Relaxed surfaces of MgCa4O5 (R-3m)

Miller indices refer to the conventional cell with roughly a = 3.3 Å, c = 40.8 Å. A slab's termination, or an adsorbate's site, needn't be the most stable one. Unless it was free, the lattice is the bulk crystal's, which may come from another functional.

A (1 0 -1 10) slab (20 Ca, 5 Mg and 25 O atoms), relaxed in r2SCAN:
50
Lattice="3.312 0 0 0 16.5758 0 0 0 24.61" pbc="T T F"
Ca 1.656 1.575 7.536
O 0 3.297 7.523
Ca 1.656 5.017 7.496
O 0 6.746 7.544
Ca 1.656 8.471 7.568
O 0 16.452 7.632
O 0 10.195 7.732
Ca 1.656 14.766 7.715
O 0 13.125 7.928
Mg 1.656 11.695 7.987
O 1.656 1.579 9.888
Ca 0 3.284 9.866
O 1.656 4.985 9.856
Ca 0 6.68 9.888
O 1.656 8.37 9.934
Ca 0 10.05 10.013
O 1.656 11.765 10.034
Ca 0 16.461 9.98
Mg 0 13.299 10.082
O 1.656 14.779 10.089
O 0 3.257 12.24
Ca 1.656 1.551 12.272
Ca 1.656 4.952 12.264
O 0 6.633 12.305
Ca 1.656 8.315 12.346
Ca 1.656 11.716 12.338
O 0 13.419 12.251
Mg 1.656 14.921 12.305
O 0 10.01 12.37
O 0 16.423 12.359
O 1.656 15.063 14.521
Mg 0 16.544 14.528
O 1.656 1.502 14.576
Ca 0 3.217 14.597
Ca 0 13.381 14.63
O 1.656 4.897 14.676
Ca 0 6.586 14.722
Ca 0 9.982 14.744
O 1.656 11.688 14.722
O 1.656 8.282 14.754
Mg 1.656 1.572 16.623
O 0 0.142 16.682
O 0 3.072 16.878
Ca 1.656 15.076 16.895
Ca 1.656 4.795 17.042
O 0 13.391 16.978
O 0 6.521 17.066
Ca 1.656 8.25 17.114
O 0 9.97 17.087
Ca 1.656 11.691 17.074
